Relaxed surfaces of La4Zn2O (I4/mmm)

Miller indices refer to the conventional cell with roughly a = 5.1 Å, c = 14.9 Å. A slab's termination, or an adsorbate's site, needn't be the most stable one. Unless it was free, the lattice is the bulk crystal's, which may come from another functional.

A (112) slab (32 La, 8 O and 16 Zn atoms), relaxed in r2SCAN+rVV10:
56
Lattice="8.1537 0 0 0 14.2428 0 0 0 28.4529" pbc="T T F"
O 0.23 0 8.374
Zn 1.524 3.773 8.779
Zn 1.524 10.47 8.779
La 2.315 0 9.056
La 7.264 1.838 9.216
La 7.129 5.269 9.226
La 7.129 8.974 9.226
La 7.264 12.405 9.216
La 2.274 7.121 9.295
La 4.088 3.557 10.156
La 4.088 10.686 10.156
Zn 5.019 0 10.323
Zn 4.965 7.121 10.329
O 6.627 3.604 10.98
O 6.627 10.639 10.98
Zn 8.127 7.121 11.553
Zn 0.026 0 11.671
La 0.798 3.588 12.148
La 0.798 10.655 12.148
La 5.88 1.783 12.621
La 5.88 12.46 12.621
La 5.833 5.359 12.657
La 5.833 8.884 12.657
La 2.642 0 13.022
La 2.516 7.121 13.143
Zn 3.45 3.552 13.438
Zn 3.45 10.691 13.438
O 5.074 0 14.211
O 5.014 7.121 14.242
Zn 6.638 3.57 15.015
Zn 6.638 10.673 15.015
La 7.572 0 15.31
La 7.446 7.121 15.431
La 4.254 1.762 15.796
La 4.208 5.339 15.832
La 4.208 8.904 15.832
La 4.254 12.481 15.796
La 1.136 3.533 16.305
La 1.136 10.71 16.305
Zn 1.908 7.121 16.782
Zn 1.96 0 16.9
O 3.461 3.517 17.473
O 3.461 10.726 17.473
Zn 5.122 0 18.124
Zn 5.068 7.121 18.13
La 5.999 3.565 18.297
La 5.999 10.678 18.297
La 7.814 0 19.158
La 2.958 1.853 19.226
La 2.823 5.284 19.237
La 2.823 8.959 19.237
La 2.958 12.39 19.226
La 7.773 7.121 19.397
Zn 0.41 3.349 19.674
Zn 0.41 10.894 19.674
O 1.704 7.121 20.079

A (314) slab (32 La, 8 O and 16 Zn atoms), relaxed in r2SCAN+rVV10 with the first 21 atoms held:
56
Lattice="8.1537 0 0 3.1099 15.6173 0 0 0 26.9385" pbc="T T F"
La 9.024 7.945 11.428
O 5.044 3.867 11.815
La 4.173 15.406 12.202
La 4.266 1.586 12.546
La 5.821 9.395 12.546
Zn 8.174 11.362 12.513
Zn 3.468 7.428 12.578
La 7.469 3.384 12.889
O 6.599 14.923 13.276
La 2.618 10.844 13.663
Zn 1.913 2.866 14.039
La 4.266 4.833 14.006
Zn 6.619 6.8 13.973
La 5.821 12.642 14.006
La 9.024 14.44 14.35
O 5.044 10.361 14.737
La 9.217 6.283 15.123
Zn 5.064 2.239 15.434
La 2.711 0.272 15.467
La 4.266 8.081 15.467
Zn 3.468 13.922 15.5
La 8.986 14.754 7.994
La 7.028 7.413 8.139
La 4.876 14.014 8.499
Zn 4.186 5.969 8.603
Zn 1.804 6.67 8.794
La 0.875 1.776 8.943
O 8.621 12.921 9.144
La 7.563 10.752 9.449
La 5.583 3.12 9.493
Zn 8.115 4.908 9.483
La 4.033 9.009 9.455
Zn 3.55 0.781 9.551
O 6.659 8.49 10.225
La 10.642 12.555 10.458
Zn 6.653 0.454 10.727
La 2.529 4.424 10.971
Zn 5.242 11.955 11.027
La 5.804 6.165 11.077
La 7.466 13.984 11.167
La 7.58 9.819 15.603
La 7.705 1.593 16.071
O 3.435 5.715 16.313
Zn 6.722 13.404 16.856
La 2.545 3.456 17.127
La 6.13 5.14 17.075
Zn 2 9.317 17.075
La 4.538 11.223 17.125
Zn 8.325 7.547 17.758
La 9.412 12.561 17.788
O 2.67 1.117 17.881
Zn 5.93 8.25 17.899
La 4.88 0.696 18.238
La 3.107 6.759 18.395
O 3.386 12.763 18.495
La 4.319 14.81 18.545

A (001) slab (8 La, 2 O and 4 Zn atoms), relaxed in r2SCAN+rVV10:
14
Lattice="5.0356 0 0 0 5.0356 0 0 0 28.3679" pbc="T T F"
La 0 0 8.072
Zn 2.518 2.518 8.537
O 0 0 10.461
La 2.518 0 10.492
La 0 2.518 10.492
Zn 2.518 2.518 12.298
La 0 0 13.117
La 2.518 2.518 15.25
Zn 0 0 16.07
La 2.518 0 17.876
La 0 2.518 17.876
O 2.518 2.518 17.907
Zn 0 0 19.831
La 2.518 2.518 20.296

A (103) slab (32 La, 8 O and 16 Zn atoms), relaxed in r2SCAN+rVV10:
56
Lattice="10.0712 0 0 -2.5178 10.5289 0 0 0 29.6725" pbc="T T F"
La -0.006 1.553 7.806
La -0.02 5.087 8.608
La 5.043 4.651 8.669
Zn 2.32 3.094 9.053
Zn 7.737 3.075 9.066
La 2.757 0.099 9.394
La 7.315 0.077 9.385
O -0.014 0.179 9.592
O 5.04 0.12 9.867
Zn 4.962 7.323 10.008
Zn 0.069 7.512 10.113
La 7.531 8.652 10.983
La 2.539 8.659 11.331
La 2.519 4.867 11.416
La 7.554 4.863 11.42
La 0.009 1.781 11.518
La 5.033 1.882 11.587
Zn 5.106 9.969 12.441
Zn -0.066 9.992 12.452
La 5.053 6.915 13.029
O 7.554 7.025 13.022
La -0.021 6.969 13.082
O 2.511 6.976 13.162
Zn 0.004 3.862 13.596
Zn 5.031 3.896 13.666
La 7.517 1.41 14.645
La 2.557 1.358 14.775
La 2.509 5.098 14.844
La 7.562 5.122 14.828
La 7.514 8.862 14.897
La 2.555 8.81 15.027
Zn 5.041 6.324 16.007
Zn -0.004 6.358 16.077
O 7.56 3.244 16.511
La 0.021 3.252 16.59
La 5.018 3.305 16.643
O 2.517 3.195 16.651
Zn 0.066 0.228 17.22
Zn 4.965 0.252 17.231
La 5.039 8.338 18.086
La -0.009 8.439 18.155
La 7.533 1.561 18.341
La 2.517 5.357 18.253
La 7.552 5.353 18.256
La 2.54 1.568 18.689
Zn -0.069 2.709 19.56
Zn 5.11 2.898 19.665
O 5.031 10.1 19.805
O 0.014 10.041 20.08
La 2.756 10.143 20.288
La 7.314 10.121 20.278
Zn 2.334 7.146 20.607
Zn 7.751 7.127 20.62
La 5.028 5.569 21.004
La 0.02 5.133 21.064
La 0.006 8.667 21.866

A (112) slab (16 La, 4 O and 8 Zn atoms), relaxed in r2SCAN+rVV10 with the first 12 atoms held:
28
Lattice="7.1214 0 0 0 8.1537 0 0 0 27.6881" pbc="T T F"
La 0 7.469 11.436
La 1.78 4.266 11.86
La 5.341 4.266 11.86
La 3.561 1.063 12.284
Zn 0 1.913 12.697
O 3.561 3.489 13.462
Zn 0 5.064 14.226
La 3.561 5.914 14.639
La 1.78 2.711 15.063
La 5.341 2.711 15.063
La 0 7.662 15.487
Zn 3.561 0.358 15.9
Zn 0 8.112 7.958
La 3.561 0.753 8.5
La 1.673 5.656 8.489
La 5.449 5.656 8.489
La 0 2.526 9.351
Zn 3.561 3.446 9.515
O 0 5.11 10.252
Zn 3.561 6.605 10.819
O 0 1.918 16.711
Zn 3.561 3.535 17.346
La 0 4.418 17.551
La 1.755 1.259 18.413
La 5.366 1.259 18.413
La 3.561 6.204 18.639
Zn 0 6.956 18.889
O 3.561 0.138 19.298

A (105) slab (40 La, 10 O and 20 Zn atoms), relaxed in r2SCAN+rVV10:
70
Lattice="10.0712 0 0 -2.5178 14.5701 0 0 0 28.3155" pbc="T T F"
La 0.003 1.942 7.697
Zn 0.073 11.224 8.786
Zn 4.958 11.239 8.751
La 2.754 0.123 8.917
La 7.316 0.139 8.933
O -0.01 0.198 9.122
Zn 2.351 3.106 9.313
Zn 7.721 3.128 9.289
La 5.015 4.846 9.301
O 5.033 0.079 9.383
La 0.019 5.156 9.377
La 2.492 8.93 9.447
La 7.576 8.925 9.476
La 7.553 12.473 10.086
La 2.514 12.395 10.404
Zn 5.04 7.15 11.197
Zn -0.005 7.28 11.305
La 0.01 1.346 11.366
La 5.015 1.424 11.451
O 7.558 10.264 11.492
O 2.511 10.184 11.601
La -0.01 10.336 11.645
La 5.042 10.271 11.557
Zn -0.084 13.431 11.777
Zn 5.115 13.38 11.756
La 2.542 4.35 12.029
La 7.529 4.366 12.006
La 2.53 8.001 12.824
La 7.54 8.028 12.823
La 7.498 11.645 13.809
La 2.572 11.553 13.93
Zn 0.001 2.766 13.961
Zn 5.035 2.771 14.018
O 7.559 5.878 14.145
La 0 5.868 14.158
O 2.512 5.858 14.17
La 5.036 5.868 14.158
Zn 5.037 8.965 14.297
La 7.499 0.184 14.385
Zn -0.001 8.97 14.354
La 2.573 0.092 14.507
La 2.531 3.709 15.493
La 7.541 3.736 15.491
La 2.542 7.371 16.309
La 7.53 7.386 16.286
Zn 7.637 12.875 16.539
Zn 2.439 12.926 16.56
La 0.01 1.4 16.67
O 7.56 1.552 16.715
O 2.513 1.473 16.824
La 5.029 1.465 16.758
La 5.056 10.312 16.865
La -0.01 10.39 16.95
Zn 0.005 4.457 17.01
Zn 5.032 4.586 17.119
La 5.039 13.911 17.911
La 0.001 13.833 18.229
La 2.496 2.811 18.839
La 7.579 2.807 18.869
La -0.019 6.58 18.939
O 5.038 11.657 18.932
La 5.056 6.891 19.015
Zn 2.351 8.608 19.026
Zn 7.721 8.631 19.003
O 0.01 11.539 19.193
La 2.755 11.598 19.382
La 7.318 11.613 19.399
Zn -0.073 0.512 19.529
Zn 5.113 0.498 19.564
La -0.003 9.795 20.619

A (213) slab (48 La, 12 O and 24 Zn atoms), relaxed in r2SCAN+rVV10:
84
Lattice="11.2599 0 0 -2.252 16.1511 0 0 0 27.913" pbc="T T F"
La -0.366 15.955 7.695
La 2.51 13.213 8.264
La 5.885 0.338 8.627
Zn 6.299 6.008 8.655
La 3.466 4.692 8.804
La 4.441 8.328 8.77
Zn 5.577 14.214 8.801
O -2.097 15.973 9.046
Zn 3.423 1.865 9.14
O 10.021 7.807 9.36
Zn 2.614 10.625 9.357
La 7.864 8.534 9.614
La 9.135 0.623 9.699
La 5.637 11.528 9.942
La 6.859 3.501 10.133
La 10.394 5.76 10.108
La 8.945 13.833 10.18
Zn 1.207 15.229 10.265
Zn 2.257 6.975 10.543
La 0.097 9.291 10.517
O 6.816 0.959 10.848
O 5.609 8.955 10.803
La 1.137 1.16 10.956
Zn 8.907 11.072 11.129
Zn 10.031 3.098 11.384
La 1.152 12.629 11.847
La 4.527 1.437 11.914
La 4.527 14.716 11.897
La 5.642 6.634 11.972
La 3.356 9.464 11.955
La 2.293 4.473 12.128
Zn 9.045 7.876 12.503
Zn 7.919 15.959 12.57
O 1.099 10.048 12.768
La 6.75 9.927 12.854
La 7.914 1.786 13.017
O 2.278 1.92 13.008
Zn 5.659 3.962 13.231
Zn 4.544 12.067 13.197
La -1.122 10.425 13.811
La 9.073 5.236 13.936
La 7.865 13.337 13.893
La 1.061 7.549 13.977
La 0.017 15.6 14.02
La -0.004 2.361 14.102
Zn 5.59 0.718 14.716
Zn 4.475 8.823 14.682
O 7.856 10.865 14.905
La 2.22 11 14.896
O 9.035 2.737 15.145
La 3.384 2.859 15.059
Zn -0.037 12.977 15.343
Zn 1.089 4.909 15.41
La 7.84 8.312 15.785
La 4.492 6.152 15.941
La 6.778 3.321 15.958
La 5.607 11.348 15.999
La 3.355 14.22 16.016
La 8.982 0.157 16.066
Zn 0.103 9.687 16.529
Zn 1.227 1.713 16.784
La 8.997 11.625 16.957
O 4.525 3.831 17.11
O 3.318 11.827 17.065
La 10.037 3.494 17.396
Zn 7.877 5.811 17.37
Zn 6.675 13.707 17.648
La -1.063 15.103 17.733
La -0.26 7.025 17.805
La 3.275 9.284 17.78
La 4.497 1.258 17.971
La 0.999 12.162 18.214
La 2.27 4.252 18.299
Zn 7.52 2.161 18.556
O 0.113 4.979 18.553
Zn 6.711 10.921 18.773
O -1.281 12.964 18.867
La 5.693 4.457 19.143
La 6.668 8.093 19.109
Zn 2.305 14.723 19.112
Zn 3.834 6.777 19.258
La 4.249 12.448 19.286
La 5.372 15.724 19.649
La 8.248 12.982 20.218

A (116) slab (24 La, 6 O and 12 Zn atoms), relaxed in r2SCAN+rVV10 with the first 16 atoms held:
42
Lattice="7.1214 0 0 0 12.9581 0 0 0 27.7335" pbc="T T F"
La 1.78 8.555 11.851
La 5.341 8.555 11.851
Zn 0 11.014 12.287
La 3.561 2.626 12.652
O 0 7.087 12.859
La 3.561 11.549 13.066
Zn 0 3.161 13.431
La 1.78 5.62 13.867
La 5.341 5.62 13.867
Zn 3.561 8.079 14.303
La 0 12.649 14.667
O 3.561 4.152 14.875
La 0 8.614 15.082
Zn 3.561 0.225 15.446
La 1.78 2.684 15.882
La 5.341 2.684 15.882
La 5.868 1.582 7.945
La 3.474 8.3 8.905
O 6.964 0.059 9.037
Zn 0.063 8.765 9.295
La 2.299 3.766 9.398
La 1.813 11.576 9.585
La 5.331 11.328 9.729
Zn 3.648 1.039 10.065
Zn 5.162 3.436 10.131
La 6.969 5.677 10.708
O 3.506 9.99 10.715
Zn 3.658 5.891 11.129
La 0.124 1.243 11.271
La 3.685 9.997 16.463
Zn 0.097 5.349 16.605
O 7.066 1.25 17.018
La 3.408 5.562 17.026
Zn 1.601 7.804 17.602
Zn 0.087 10.201 17.669
La 1.77 12.87 18.005
La 5.374 12.621 18.149
La 5.859 7.473 18.335
Zn 3.624 2.474 18.438
O 3.404 11.181 18.697
La 7.035 2.939 18.829
La 2.308 9.657 19.789
